Relaxed structures from a DFT study of the etch step *Zr + *OH + HCl(g) → *Zr-Cl + H2O(g) (HCl turning OH into H2O) on hydroxylated monoclinic ZrO2(001), with 7.5 bridging OH per nm²

They can include metastable forms, forms that only their symmetry keeps from distorting, and reference structures, such as a clean host or a free molecule. Many lattices were held, and may come from another functional. Learned potentials proposed many of the starting structures, and made any amorphous part.

A slab (1 Cl, 17 H, 72 O and 32 Zr atoms), relaxed in r2SCAN+rVV10 with the first 36 atoms held:
122
Lattice="10.2553 0 0 0 10.4642 0 0 0 27.5" pbc="T T F"
H 3.344 1.965 6.001
H 8.471 1.965 6.001
H 3.344 7.197 6
H 8.47 7.197 6.002
O 3.894 1.322 6.456
O 9.021 1.323 6.457
O 3.893 6.554 6.456
O 9.021 6.554 6.457
H 0.603 0.282 6.557
H 5.73 0.278 6.562
H 0.602 5.511 6.561
H 5.73 5.51 6.561
O 4.349 3.903 6.783
O 9.478 3.904 6.783
O 4.349 9.136 6.783
O 9.477 9.136 6.783
O 1.222 0.825 7.076
O 6.349 0.824 7.077
O 1.222 6.057 7.077
O 6.349 6.056 7.077
Zr 3.026 5.014 7.702
Zr 8.153 5.014 7.702
Zr 3.026 10.246 7.702
Zr 8.154 10.246 7.702
Zr 5.121 2.435 7.93
Zr 10.249 2.435 7.93
Zr 5.122 7.667 7.93
Zr 10.249 7.667 7.93
O 1.74 3.493 8.247
O 6.868 3.492 8.246
O 1.74 8.725 8.247
O 6.868 8.724 8.246
O 3.649 1.244 9.036
O 8.777 1.244 9.037
O 3.649 6.476 9.036
O 8.777 6.476 9.037
O 9.204 3.925 9.336
O 4.071 9.157 9.334
O 9.196 9.155 9.339
O 4.064 3.92 9.356
O 0.862 1.641 9.845
O 5.996 1.635 9.83
O 0.866 6.872 9.838
O 5.993 6.865 9.835
Zr 7.628 2.801 10.231
Zr 2.503 8.034 10.237
Zr 7.627 8.028 10.239
Zr 2.49 2.804 10.256
Zr 4.76 0.233 10.672
Zr 9.888 0.218 10.673
Zr 4.763 5.458 10.678
Zr 9.91 5.453 10.678
O 1.339 4.295 11.011
O 6.44 4.275 10.992
O 1.31 9.508 10.996
O 6.434 9.508 10.993
O 3.188 1.348 11.643
O 8.324 1.345 11.623
O 3.195 6.574 11.63
O 8.335 6.567 11.63
O 8.797 3.88 11.911
O 3.66 9.123 11.908
O 8.78 9.114 11.927
O 3.667 3.899 11.997
O 5.541 0.953 12.542
O 5.558 6.18 12.534
O 0.41 0.929 12.554
O 0.427 6.158 12.567
Zr 2.126 5.015 12.933
Zr 7.221 4.985 12.871
Zr 2.097 10.225 12.875
Zr 7.212 10.216 12.877
Zr 9.47 2.415 13.278
Zr 9.462 7.634 13.31
Zr 4.367 7.664 13.288
Zr 4.353 2.411 13.351
O 0.916 3.529 13.664
O 6.005 3.555 13.691
O 0.86 8.803 13.694
O 6.003 8.818 13.701
O 7.928 1.267 14.209
O 7.879 6.503 14.222
O 2.817 6.558 14.228
O 2.747 1.293 14.255
O 8.361 3.949 14.484
O 3.218 9.23 14.491
O 8.339 9.178 14.53
O 3.224 3.997 14.71
O 5.111 6.99 15.239
O 5.132 1.673 15.268
O 10.229 1.737 15.299
O 10.205 6.963 15.256
Zr 1.66 2.788 15.571
Zr 6.879 2.753 15.583
Zr 1.706 7.992 15.568
Zr 6.86 8.009 15.656
Zr 3.814 0.211 15.875
Zr 8.947 0.188 15.863
Zr 8.941 5.436 15.851
Zr 3.912 5.576 16.011
O 5.652 4.305 16.372
O 0.545 4.429 16.405
O 0.516 9.632 16.438
O 5.624 9.652 16.433
H 1.178 5.183 16.618
O 2.23 6.409 16.704
O 7.648 1.319 16.782
O 2.64 1.51 16.844
O 7.726 6.617 16.795
H 6.236 10.181 16.976
O 8.092 3.885 17.072
H 6.099 4.702 17.14
O 2.952 9.069 17.055
O 8.069 9.167 17.129
H 1.089 10.003 17.127
O 3.051 3.918 17.486
H 3.22 2.947 17.608
H 8.587 3.24 17.584
H 3.488 8.462 17.596
H 8.563 8.48 17.588
H 2.797 4.336 18.319
Cl 4.758 6.501 18.272

A slab (1 Cl, 17 H, 72 O and 32 Zr atoms), relaxed in r2SCAN+rVV10 with the first 36 atoms held:
122
Lattice="10.2553 0 0 0 10.4642 0 0 0 27.5" pbc="T T F"
H 3.344 1.965 6.001
H 8.471 1.965 6.001
H 3.344 7.197 6
H 8.47 7.197 6.002
O 3.894 1.322 6.456
O 9.021 1.323 6.457
O 3.893 6.554 6.456
O 9.021 6.554 6.457
H 0.603 0.282 6.557
H 5.73 0.278 6.562
H 0.602 5.511 6.561
H 5.73 5.51 6.561
O 4.349 3.903 6.783
O 9.478 3.904 6.783
O 4.349 9.136 6.783
O 9.477 9.136 6.783
O 1.222 0.825 7.076
O 6.349 0.824 7.077
O 1.222 6.057 7.077
O 6.349 6.056 7.077
Zr 3.026 5.014 7.702
Zr 8.153 5.014 7.702
Zr 3.026 10.246 7.702
Zr 8.154 10.246 7.702
Zr 5.121 2.435 7.93
Zr 10.249 2.435 7.93
Zr 5.122 7.667 7.93
Zr 10.249 7.667 7.93
O 1.74 3.493 8.247
O 6.868 3.492 8.246
O 1.74 8.725 8.247
O 6.868 8.724 8.246
O 3.649 1.244 9.036
O 8.777 1.244 9.037
O 3.649 6.476 9.036
O 8.777 6.476 9.037
O 4.072 3.926 9.337
O 9.197 3.925 9.339
O 4.071 9.157 9.34
O 9.199 9.159 9.337
O 0.859 1.646 9.848
O 5.989 1.639 9.844
O 0.859 6.878 9.848
O 5.991 6.871 9.841
Zr 2.503 2.8 10.239
Zr 7.628 2.798 10.24
Zr 2.501 8.033 10.241
Zr 7.629 8.032 10.238
Zr 4.762 0.224 10.679
Zr 9.893 0.223 10.676
Zr 4.765 5.456 10.675
Zr 9.891 5.453 10.676
O 1.321 4.286 10.99
O 6.444 4.28 10.999
O 1.328 9.529 10.986
O 6.442 9.512 10.998
O 3.19 1.338 11.631
O 8.321 1.338 11.629
O 3.194 6.569 11.627
O 8.319 6.57 11.629
O 3.668 3.877 11.92
O 8.791 3.879 11.923
O 3.667 9.113 11.931
O 8.794 9.11 11.915
O 0.401 0.918 12.579
O 5.537 0.934 12.566
O 0.4 6.146 12.568
O 5.539 6.167 12.563
Zr 2.104 4.997 12.872
Zr 7.227 4.994 12.88
Zr 2.101 10.225 12.881
Zr 7.229 10.228 12.874
Zr 4.352 2.426 13.315
Zr 9.479 2.429 13.316
Zr 4.361 7.658 13.318
Zr 9.479 7.655 13.303
O 0.913 8.748 13.649
O 0.888 3.555 13.686
O 6.004 3.564 13.701
O 6.012 8.799 13.7
O 2.777 1.295 14.229
O 7.897 1.301 14.224
O 2.781 6.53 14.219
O 7.905 6.532 14.226
O 3.219 3.984 14.5
O 8.345 3.989 14.509
O 3.228 9.213 14.534
O 8.356 9.219 14.493
O 5.077 1.765 15.341
O 10.194 1.802 15.334
O 5.097 6.995 15.324
O 10.21 7.009 15.325
Zr 1.721 2.794 15.61
Zr 6.854 2.788 15.626
Zr 1.718 8.006 15.6
Zr 6.87 8.013 15.619
Zr 3.813 0.228 15.871
Zr 8.938 0.232 15.85
Zr 3.828 5.45 15.855
Zr 8.944 5.457 15.869
O 0.57 9.739 16.295
O 0.527 4.446 16.423
O 5.647 4.429 16.446
O 5.631 9.64 16.453
H 1.17 10.394 16.716
O 2.442 1.299 16.787
O 7.598 1.327 16.792
O 7.594 6.544 16.789
O 2.511 6.565 16.776
H 1.137 5 16.946
H 6.269 5.004 16.934
H 6.251 10.202 16.958
O 2.962 3.887 17.072
O 8.1 3.898 17.087
O 8.129 9.128 17.063
O 2.943 9.12 17.16
H 3.58 8.456 17.452
H 3.482 3.262 17.585
H 8.628 3.252 17.565
H 8.669 8.554 17.618
H 1.71 8.769 18.43
Cl 0.739 8.29 19.183

A slab (1 Cl, 17 H, 72 O and 32 Zr atoms), relaxed in r2SCAN+rVV10 with the first 36 atoms held:
122
Lattice="10.2553 0 0 0 10.4642 0 0 0 27.5" pbc="T T F"
H 3.344 1.965 6.001
H 8.471 1.965 6.001
H 3.344 7.197 6
H 8.47 7.197 6.002
O 3.894 1.322 6.456
O 9.021 1.323 6.457
O 3.893 6.554 6.456
O 9.021 6.554 6.457
H 0.603 0.282 6.557
H 5.73 0.278 6.562
H 0.602 5.511 6.561
H 5.73 5.51 6.561
O 4.349 3.903 6.783
O 9.478 3.904 6.783
O 4.349 9.136 6.783
O 9.477 9.136 6.783
O 1.222 0.825 7.076
O 6.349 0.824 7.077
O 1.222 6.057 7.077
O 6.349 6.056 7.077
Zr 3.026 5.014 7.702
Zr 8.153 5.014 7.702
Zr 3.026 10.246 7.702
Zr 8.154 10.246 7.702
Zr 5.121 2.435 7.93
Zr 10.249 2.435 7.93
Zr 5.122 7.667 7.93
Zr 10.249 7.667 7.93
O 1.74 3.493 8.247
O 6.868 3.492 8.246
O 1.74 8.725 8.247
O 6.868 8.724 8.246
O 3.649 1.244 9.036
O 8.777 1.244 9.037
O 3.649 6.476 9.036
O 8.777 6.476 9.037
O 4.071 3.923 9.333
O 9.198 3.923 9.333
O 4.074 9.159 9.34
O 9.196 9.157 9.342
O 0.862 1.638 9.841
O 0.864 6.872 9.836
O 5.989 6.874 9.844
O 5.987 1.641 9.852
Zr 2.502 2.794 10.237
Zr 7.63 2.799 10.238
Zr 2.5 8.034 10.237
Zr 7.624 8.037 10.247
Zr 4.773 0.218 10.691
Zr 9.889 0.223 10.676
Zr 4.763 5.449 10.666
Zr 9.885 5.458 10.671
O 1.311 4.276 10.987
O 6.442 4.279 10.991
O 1.32 9.524 10.987
O 6.452 9.52 11.009
O 8.316 1.337 11.638
O 3.195 6.566 11.616
O 8.311 6.57 11.633
O 3.188 1.334 11.65
O 3.658 3.87 11.91
O 8.786 3.879 11.911
O 3.664 9.109 11.922
O 8.797 9.116 11.938
O 0.409 6.168 12.538
O 0.411 0.936 12.557
O 5.526 0.91 12.597
O 5.532 6.15 12.557
Zr 2.101 5.01 12.847
Zr 7.22 4.988 12.872
Zr 2.085 10.221 12.877
Zr 7.251 10.231 12.916
Zr 4.323 2.405 13.323
Zr 9.459 2.416 13.308
Zr 9.472 7.648 13.322
Zr 4.379 7.656 13.299
O 5.974 3.548 13.686
O 0.855 3.597 13.701
O 0.915 8.743 13.65
O 6.048 8.77 13.684
O 7.905 1.318 14.244
O 2.8 6.522 14.199
O 7.889 6.537 14.227
O 2.722 1.282 14.286
O 3.191 3.986 14.478
O 8.315 3.993 14.48
O 3.25 9.201 14.499
O 8.384 9.238 14.56
O 4.994 1.766 15.339
O 10.21 1.789 15.273
O 10.227 6.916 15.276
O 5.091 7.005 15.315
Zr 6.804 2.772 15.606
Zr 1.663 2.861 15.561
Zr 1.726 7.961 15.567
Zr 6.883 8.003 15.617
Zr 3.836 5.45 15.838
Zr 3.817 0.149 15.851
Zr 8.913 5.423 15.866
Zr 8.946 0.282 15.992
O 0.54 9.562 16.24
O 5.641 4.437 16.438
O 0.519 4.452 16.435
O 5.613 9.671 16.386
O 7.339 1.213 16.731
H 6.259 10.384 16.665
H 6.284 5.069 16.836
O 2.5 6.536 16.778
O 7.518 6.458 16.777
O 2.481 1.346 16.911
H 1.145 5.04 16.903
O 8.139 3.773 17.021
O 2.963 3.878 17.026
O 8.118 9.056 17.044
O 2.92 9.134 17.105
H 0.818 9.79 17.141
H 3.497 3.249 17.52
H 1.834 1.084 17.598
H 8.654 3.163 17.57
H 3.435 8.489 17.601
H 7.997 9.018 17.997
Cl 9.994 1.062 18.306

A slab (1 Cl, 15 H, 71 O and 32 Zr atoms), relaxed in r2SCAN+rVV10 with the first 36 atoms held:
119
Lattice="10.2553 0 0 0 10.4642 0 0 0 27.5" pbc="T T F"
H 3.344 1.965 6.001
H 8.471 1.965 6.001
H 3.344 7.197 6
H 8.47 7.197 6.002
O 3.894 1.322 6.456
O 9.021 1.323 6.457
O 3.893 6.554 6.456
O 9.021 6.554 6.457
H 0.603 0.282 6.557
H 5.73 0.278 6.562
H 0.602 5.511 6.561
H 5.73 5.51 6.561
O 4.349 3.903 6.783
O 9.478 3.904 6.783
O 4.349 9.136 6.783
O 9.477 9.136 6.783
O 1.222 0.825 7.076
O 6.349 0.824 7.077
O 1.222 6.057 7.077
O 6.349 6.056 7.077
Zr 3.026 5.014 7.702
Zr 8.153 5.014 7.702
Zr 3.026 10.246 7.702
Zr 8.154 10.246 7.702
Zr 5.121 2.435 7.93
Zr 10.249 2.435 7.93
Zr 5.122 7.667 7.93
Zr 10.249 7.667 7.93
O 1.74 3.493 8.247
O 6.868 3.492 8.246
O 1.74 8.725 8.247
O 6.868 8.724 8.246
O 3.649 1.244 9.036
O 8.777 1.244 9.037
O 3.649 6.476 9.036
O 8.777 6.476 9.037
O 4.072 3.925 9.335
O 9.199 3.924 9.337
O 4.068 9.158 9.349
O 9.201 9.158 9.336
O 0.861 1.642 9.845
O 5.985 1.644 9.85
O 0.86 6.877 9.845
O 5.989 6.876 9.842
Zr 2.503 2.799 10.238
Zr 7.63 2.797 10.24
Zr 2.497 8.033 10.246
Zr 7.628 8.036 10.237
Zr 4.76 0.226 10.684
Zr 9.897 0.221 10.677
Zr 4.764 5.457 10.672
Zr 9.891 5.453 10.673
O 1.321 4.287 10.988
O 6.448 4.286 10.989
O 1.327 9.522 11
O 6.447 9.522 10.991
O 3.192 1.342 11.629
O 8.325 1.336 11.632
O 3.193 6.573 11.626
O 8.319 6.571 11.626
O 3.667 3.883 11.915
O 8.794 3.876 11.92
O 8.795 9.11 11.914
O 3.663 9.119 11.96
O 0.408 0.915 12.574
O 5.534 0.926 12.578
O 0.401 6.151 12.565
O 5.531 6.155 12.563
Zr 2.1 4.997 12.871
Zr 7.229 4.992 12.873
Zr 2.099 10.222 12.903
Zr 7.228 10.223 12.879
Zr 4.355 2.437 13.304
Zr 9.48 2.419 13.314
Zr 4.358 7.647 13.325
Zr 9.474 7.655 13.299
O 0.891 3.546 13.678
O 6.019 3.557 13.685
O 0.904 8.758 13.679
O 6.027 8.763 13.667
O 2.795 1.295 14.218
O 7.899 1.293 14.229
O 2.775 6.533 14.216
O 7.903 6.522 14.219
O 3.222 3.993 14.498
O 8.351 3.977 14.505
O 8.365 9.21 14.493
O 3.215 9.207 14.608
O 5.067 1.818 15.339
O 10.215 1.76 15.323
O 5.084 6.991 15.326
O 10.198 7.002 15.311
Zr 1.721 2.793 15.611
Zr 6.864 2.793 15.622
Zr 1.693 7.972 15.619
Zr 6.863 8.01 15.603
Zr 8.942 0.218 15.861
Zr 3.854 0.263 15.862
Zr 3.812 5.447 15.863
Zr 8.938 5.445 15.863
O 5.746 9.742 16.272
O 0.512 4.43 16.414
O 5.651 4.433 16.431
O 0.543 9.667 16.405
O 2.362 6.453 16.735
O 2.461 1.315 16.769
O 7.629 1.342 16.798
H 1.146 5.054 16.835
O 7.612 6.553 16.788
H 1.156 10.289 16.848
H 6.261 5.008 16.933
H 6.309 10.251 16.884
O 2.977 3.878 17.074
O 8.093 3.903 17.091
O 8.104 9.121 17.076
H 3.509 3.232 17.546
H 8.624 3.252 17.559
H 8.612 8.482 17.585
Cl 3.173 9.039 17.679

A slab (1 Cl, 15 H, 71 O and 32 Zr atoms), relaxed in r2SCAN+rVV10 with the first 36 atoms held:
119
Lattice="10.2553 0 0 0 10.4642 0 0 0 27.5" pbc="T T F"
H 3.344 1.965 6.001
H 8.471 1.965 6.001
H 3.344 7.197 6
H 8.47 7.197 6.002
O 3.894 1.322 6.456
O 9.021 1.323 6.457
O 3.893 6.554 6.456
O 9.021 6.554 6.457
H 0.603 0.282 6.557
H 5.73 0.278 6.562
H 0.602 5.511 6.561
H 5.73 5.51 6.561
O 4.349 3.903 6.783
O 9.478 3.904 6.783
O 4.349 9.136 6.783
O 9.477 9.136 6.783
O 1.222 0.825 7.076
O 6.349 0.824 7.077
O 1.222 6.057 7.077
O 6.349 6.056 7.077
Zr 3.026 5.014 7.702
Zr 8.153 5.014 7.702
Zr 3.026 10.246 7.702
Zr 8.154 10.246 7.702
Zr 5.121 2.435 7.93
Zr 10.249 2.435 7.93
Zr 5.122 7.667 7.93
Zr 10.249 7.667 7.93
O 1.74 3.493 8.247
O 6.868 3.492 8.246
O 1.74 8.725 8.247
O 6.868 8.724 8.246
O 3.649 1.244 9.036
O 8.777 1.244 9.037
O 3.649 6.476 9.036
O 8.777 6.476 9.037
O 4.075 3.925 9.341
O 9.192 3.913 9.344
O 9.197 9.156 9.337
O 4.06 9.154 9.364
O 0.874 1.623 9.824
O 5.996 1.622 9.834
O 0.878 6.855 9.814
O 6.004 6.86 9.816
Zr 2.504 2.794 10.233
Zr 7.62 8.04 10.235
Zr 7.618 2.801 10.251
Zr 2.49 8.029 10.253
Zr 4.751 0.233 10.691
Zr 9.892 0.23 10.672
Zr 9.9 5.449 10.657
Zr 4.776 5.47 10.678
O 1.308 4.251 11.005
O 6.443 4.276 11.021
O 1.303 9.498 11.021
O 6.405 9.478 11.037
O 8.328 1.344 11.634
O 3.205 1.362 11.623
O 3.205 6.584 11.638
O 8.331 6.57 11.616
O 3.675 3.913 11.926
O 8.77 9.126 11.906
O 8.798 3.892 11.957
O 3.636 9.144 12.012
O 0.429 0.956 12.54
O 5.576 0.987 12.532
O 0.447 6.185 12.48
O 5.574 6.226 12.529
Zr 2.087 4.98 12.883
Zr 7.245 5.012 12.916
Zr 2.055 10.206 12.926
Zr 7.222 10.233 12.886
Zr 9.489 2.426 13.329
Zr 4.389 2.464 13.278
Zr 4.333 7.632 13.35
Zr 9.459 7.619 13.252
O 0.909 3.534 13.726
O 6.041 3.591 13.717
O 0.837 8.803 13.714
O 5.9 8.926 13.798
O 2.861 1.27 14.194
O 7.94 1.294 14.235
O 2.745 6.484 14.239
O 7.897 6.56 14.222
O 3.241 3.951 14.521
O 8.335 9.196 14.488
O 8.396 3.994 14.584
O 3.148 9.133 14.74
O 0.006 6.792 15.071
O 5.132 6.891 15.2
O 0.061 1.637 15.288
O 5.17 1.741 15.272
Zr 1.779 2.723 15.596
Zr 6.928 2.808 15.643
Zr 6.837 7.992 15.594
Zr 1.558 7.885 15.655
Zr 3.97 0.239 15.771
Zr 8.978 0.17 15.868
Zr 3.834 5.465 15.88
Zr 8.96 5.49 16.039
O 0.52 4.24 16.409
O 5.62 4.391 16.445
O 0.641 9.641 16.488
O 5.522 9.507 16.61
O 7.394 6.466 16.735
H 1.276 10.356 16.732
O 2.586 1.138 16.78
O 7.694 1.318 16.785
O 2.776 6.844 16.803
H 6.243 5.033 16.857
O 8.124 9.052 17.042
O 2.94 3.871 17.09
O 8.072 3.888 17.17
H 0.967 4.626 17.18
H 6.128 9.896 17.263
H 8.603 3.232 17.633
H 8.645 8.426 17.58
H 3.491 3.333 17.665
Cl 10.163 6.767 18.002

A slab (1 Cl, 15 H, 71 O and 32 Zr atoms), relaxed in r2SCAN+rVV10 with the first 36 atoms held:
119
Lattice="10.2553 0 0 0 10.4642 0 0 0 27.5" pbc="T T F"
H 3.344 1.965 6.001
H 8.471 1.965 6.001
H 3.344 7.197 6
H 8.47 7.197 6.002
O 3.894 1.322 6.456
O 9.021 1.323 6.457
O 3.894 6.554 6.456
O 9.021 6.554 6.456
H 0.603 0.282 6.557
H 5.73 0.278 6.562
H 0.602 5.511 6.561
H 5.73 5.51 6.561
O 4.349 3.903 6.783
O 9.478 3.904 6.783
O 4.349 9.136 6.783
O 9.477 9.136 6.783
O 1.222 0.825 7.076
O 6.349 0.824 7.078
O 1.222 6.057 7.077
O 6.349 6.056 7.077
Zr 3.026 5.014 7.702
Zr 8.153 5.014 7.702
Zr 3.026 10.246 7.702
Zr 8.154 10.246 7.702
Zr 5.121 2.435 7.93
Zr 10.249 2.435 7.93
Zr 5.122 7.667 7.93
Zr 10.249 7.667 7.93
O 1.74 3.493 8.247
O 6.868 3.492 8.246
O 1.74 8.725 8.247
O 6.868 8.724 8.246
O 3.649 1.244 9.036
O 8.777 1.244 9.037
O 3.649 6.476 9.036
O 8.777 6.476 9.036
O 4.068 3.926 9.349
O 9.2 3.926 9.337
O 4.072 9.157 9.336
O 9.198 9.156 9.337
O 0.86 1.644 9.847
O 5.989 1.643 9.843
O 0.86 6.874 9.847
O 5.985 6.875 9.85
Zr 2.496 2.802 10.246
Zr 7.626 2.804 10.238
Zr 2.501 8.032 10.239
Zr 7.629 8.03 10.24
Zr 4.761 0.226 10.673
Zr 9.889 0.221 10.674
Zr 4.758 5.458 10.684
Zr 9.895 5.454 10.678
O 1.324 4.289 11.001
O 6.444 4.29 10.993
O 1.318 9.52 10.989
O 6.445 9.517 10.989
O 3.19 1.341 11.627
O 8.316 1.34 11.626
O 3.19 6.575 11.63
O 8.321 6.569 11.632
O 8.791 3.879 11.915
O 3.663 9.116 11.916
O 8.791 9.108 11.921
O 3.659 3.887 11.961
O 0.397 0.919 12.567
O 5.527 0.923 12.564
O 0.404 6.148 12.575
O 5.53 6.158 12.579
Zr 2.093 4.989 12.903
Zr 7.222 4.99 12.88
Zr 2.094 10.228 12.873
Zr 7.223 10.224 12.873
Zr 4.351 2.413 13.326
Zr 9.467 2.422 13.3
Zr 9.475 7.649 13.315
Zr 4.351 7.669 13.304
O 0.899 3.526 13.679
O 6.019 3.533 13.669
O 0.886 8.776 13.678
O 6.014 8.79 13.686
O 2.768 1.3 14.217
O 7.897 1.289 14.219
O 2.791 6.526 14.218
O 7.893 6.523 14.231
O 8.358 3.976 14.494
O 3.217 9.224 14.499
O 8.347 9.207 14.506
O 3.209 3.974 14.61
O 5.077 1.758 15.327
O 10.189 1.772 15.312
O 5.064 7.049 15.34
O 10.209 6.992 15.324
Zr 1.684 2.743 15.619
Zr 6.855 2.779 15.605
Zr 1.716 8.025 15.612
Zr 6.858 8.027 15.624
Zr 3.803 0.216 15.865
Zr 8.93 0.214 15.863
Zr 3.851 5.495 15.863
Zr 8.933 5.451 15.862
O 5.74 4.508 16.278
O 0.536 4.436 16.406
O 0.506 9.665 16.411
O 5.646 9.667 16.431
O 2.353 1.222 16.735
O 7.605 1.323 16.79
H 1.153 5.059 16.846
O 2.459 6.549 16.77
O 7.625 6.578 16.8
H 1.142 10.29 16.829
H 6.306 5.014 16.89
H 6.257 10.244 16.928
O 8.099 3.889 17.079
O 2.97 9.11 17.075
O 8.089 9.138 17.093
H 3.506 8.463 17.543
H 8.611 3.25 17.582
H 8.625 8.485 17.554
Cl 3.164 3.807 17.681

A slab (1 Cl, 15 H, 71 O and 32 Zr atoms), relaxed in r2SCAN+rVV10 with the first 36 atoms held:
119
Lattice="10.2553 0 0 0 10.4642 0 0 0 27.5" pbc="T T F"
H 3.344 1.965 6.001
H 8.471 1.965 6.001
H 3.344 7.197 6
H 8.47 7.197 6.002
O 3.894 1.322 6.456
O 9.021 1.323 6.457
O 3.893 6.554 6.456
O 9.021 6.554 6.457
H 0.603 0.282 6.557
H 5.73 0.278 6.562
H 0.602 5.511 6.561
H 5.73 5.51 6.561
O 4.349 3.903 6.783
O 9.478 3.904 6.783
O 4.349 9.136 6.783
O 9.477 9.136 6.783
O 1.222 0.825 7.076
O 6.349 0.824 7.077
O 1.222 6.057 7.077
O 6.349 6.056 7.077
Zr 3.026 5.014 7.702
Zr 8.153 5.014 7.702
Zr 3.026 10.246 7.702
Zr 8.154 10.246 7.702
Zr 5.121 2.435 7.93
Zr 10.249 2.435 7.93
Zr 5.122 7.667 7.93
Zr 10.249 7.667 7.93
O 1.74 3.493 8.247
O 6.868 3.492 8.246
O 1.74 8.725 8.247
O 6.868 8.724 8.246
O 3.649 1.244 9.036
O 8.777 1.244 9.037
O 3.649 6.476 9.036
O 8.777 6.476 9.037
O 4.068 3.926 9.349
O 9.201 3.926 9.337
O 4.072 9.157 9.335
O 9.199 9.156 9.336
O 0.86 1.644 9.845
O 5.99 1.643 9.842
O 0.861 6.875 9.846
O 5.986 6.875 9.849
Zr 2.498 2.801 10.246
Zr 7.628 2.803 10.237
Zr 2.503 8.031 10.238
Zr 7.63 8.03 10.24
Zr 4.764 0.225 10.672
Zr 9.891 0.221 10.673
Zr 4.761 5.458 10.683
Zr 9.897 5.454 10.677
O 1.326 4.289 11.001
O 6.447 4.29 10.991
O 1.322 9.52 10.988
O 6.448 9.518 10.989
O 3.194 1.341 11.626
O 8.319 1.339 11.626
O 3.192 6.575 11.629
O 8.324 6.568 11.632
O 8.795 3.878 11.914
O 3.667 9.116 11.915
O 8.794 9.108 11.92
O 3.663 3.887 11.96
O 0.403 0.92 12.564
O 5.531 0.923 12.563
O 0.408 6.147 12.574
O 5.534 6.157 12.578
Zr 2.098 4.989 12.903
Zr 7.229 4.992 12.878
Zr 2.101 10.23 12.871
Zr 7.229 10.225 12.872
Zr 4.36 2.415 13.325
Zr 9.474 2.423 13.299
Zr 4.356 7.668 13.304
Zr 9.481 7.651 13.314
O 0.905 3.526 13.679
O 6.026 3.533 13.667
O 0.891 8.779 13.678
O 6.018 8.79 13.685
O 2.776 1.301 14.216
O 7.904 1.291 14.218
O 2.795 6.527 14.218
O 7.9 6.525 14.23
O 8.364 3.978 14.493
O 3.222 9.225 14.498
O 8.352 9.209 14.505
O 3.215 3.974 14.609
O 5.085 1.758 15.325
O 10.198 1.77 15.309
O 5.067 7.05 15.338
O 10.215 6.993 15.323
Zr 1.694 2.739 15.619
Zr 6.864 2.777 15.603
Zr 1.722 8.025 15.611
Zr 6.865 8.025 15.622
Zr 3.813 0.214 15.864
Zr 8.939 0.213 15.862
Zr 3.855 5.495 15.863
Zr 8.942 5.451 15.862
O 5.744 4.508 16.273
O 0.542 4.432 16.407
O 0.512 9.663 16.414
O 5.652 9.664 16.431
O 2.362 1.22 16.734
O 7.614 1.322 16.788
O 2.464 6.55 16.77
O 7.631 6.575 16.798
H 1.146 10.287 16.834
H 1.155 5.05 16.856
H 6.306 5.011 16.891
H 6.263 10.238 16.934
O 8.103 3.89 17.076
O 2.977 9.11 17.074
O 8.094 9.136 17.09
H 3.508 8.461 17.545
H 8.613 3.252 17.585
H 8.623 8.484 17.559
Cl 3.171 3.807 17.68

A slab (1 Cl, 15 H, 71 O and 32 Zr atoms), relaxed in r2SCAN+rVV10 with the first 36 atoms held:
119
Lattice="10.2553 0 0 0 10.4642 0 0 0 27.5" pbc="T T F"
H 3.344 1.965 6.001
H 8.471 1.965 6.001
H 3.344 7.197 6
H 8.47 7.197 6.002
O 3.894 1.322 6.456
O 9.021 1.323 6.457
O 3.893 6.554 6.456
O 9.021 6.554 6.457
H 0.603 0.282 6.557
H 5.73 0.278 6.562
H 0.602 5.511 6.561
H 5.73 5.51 6.561
O 4.349 3.903 6.783
O 9.478 3.904 6.783
O 4.349 9.136 6.783
O 9.477 9.136 6.783
O 1.222 0.825 7.076
O 6.349 0.824 7.077
O 1.222 6.057 7.077
O 6.349 6.056 7.077
Zr 3.026 5.014 7.702
Zr 8.153 5.014 7.702
Zr 3.026 10.246 7.702
Zr 8.154 10.246 7.702
Zr 5.121 2.435 7.93
Zr 10.249 2.435 7.93
Zr 5.122 7.667 7.93
Zr 10.249 7.667 7.93
O 1.74 3.493 8.247
O 6.868 3.492 8.246
O 1.74 8.725 8.247
O 6.868 8.724 8.246
O 3.649 1.244 9.036
O 8.777 1.244 9.037
O 3.649 6.476 9.036
O 8.777 6.476 9.037
O 9.202 3.924 9.341
O 4.072 9.157 9.334
O 9.195 9.153 9.342
O 4.062 3.918 9.363
O 0.863 1.64 9.843
O 6.003 1.626 9.817
O 0.867 6.87 9.833
O 6 6.853 9.825
Zr 7.626 2.801 10.233
Zr 2.502 8.034 10.234
Zr 7.625 8.027 10.241
Zr 2.486 2.805 10.262
Zr 4.761 0.24 10.667
Zr 9.889 0.219 10.674
Zr 4.763 5.46 10.679
Zr 9.911 5.454 10.678
O 1.342 4.298 11.014
O 6.424 4.252 11.016
O 1.307 9.504 11
O 6.427 9.501 11.001
O 8.326 1.347 11.624
O 3.194 1.352 11.64
O 3.202 6.581 11.625
O 8.34 6.569 11.629
O 8.789 3.886 11.922
O 3.661 9.136 11.907
O 8.78 9.117 11.935
O 3.664 3.91 12.027
O 0.412 0.932 12.549
O 5.561 0.987 12.521
O 5.58 6.208 12.509
O 0.439 6.171 12.553
Zr 2.118 5.016 12.949
Zr 7.221 4.989 12.882
Zr 2.096 10.223 12.877
Zr 7.21 10.217 12.882
Zr 9.455 2.405 13.282
Zr 9.47 7.631 13.312
Zr 4.375 7.676 13.268
Zr 4.368 2.41 13.359
O 0.896 3.54 13.656
O 0.865 8.803 13.704
O 6.001 8.837 13.714
O 5.969 3.62 13.759
O 2.756 1.295 14.238
O 7.904 1.264 14.217
O 7.907 6.493 14.224
O 2.841 6.573 14.216
O 8.352 3.937 14.508
O 3.223 9.235 14.501
O 8.346 9.167 14.546
O 3.199 4.005 14.784
O 5.146 1.638 15.238
O 5.167 6.946 15.178
O 10.25 6.923 15.242
O 10.209 1.708 15.268
Zr 1.647 2.741 15.555
Zr 6.857 2.758 15.618
Zr 1.724 7.985 15.568
Zr 6.877 8.007 15.665
Zr 3.798 0.234 15.894
Zr 8.929 0.188 15.877
Zr 8.984 5.416 15.863
Zr 3.967 5.607 15.991
O 0.497 9.609 16.434
O 5.607 9.622 16.437
O 5.483 4.149 16.537
O 0.613 4.386 16.472
H 1.236 5.152 16.674
O 2.284 6.38 16.694
O 7.652 1.341 16.798
O 2.617 1.547 16.817
O 7.787 6.625 16.781
O 8.06 3.915 17.085
O 2.933 9.073 17.063
H 1.055 9.962 17.144
H 6.191 10.087 17.062
O 8.044 9.177 17.154
H 5.932 4.534 17.309
H 3.479 8.479 17.609
H 8.54 8.497 17.623
H 8.506 3.285 17.658
Cl 4.84 6.548 18.199
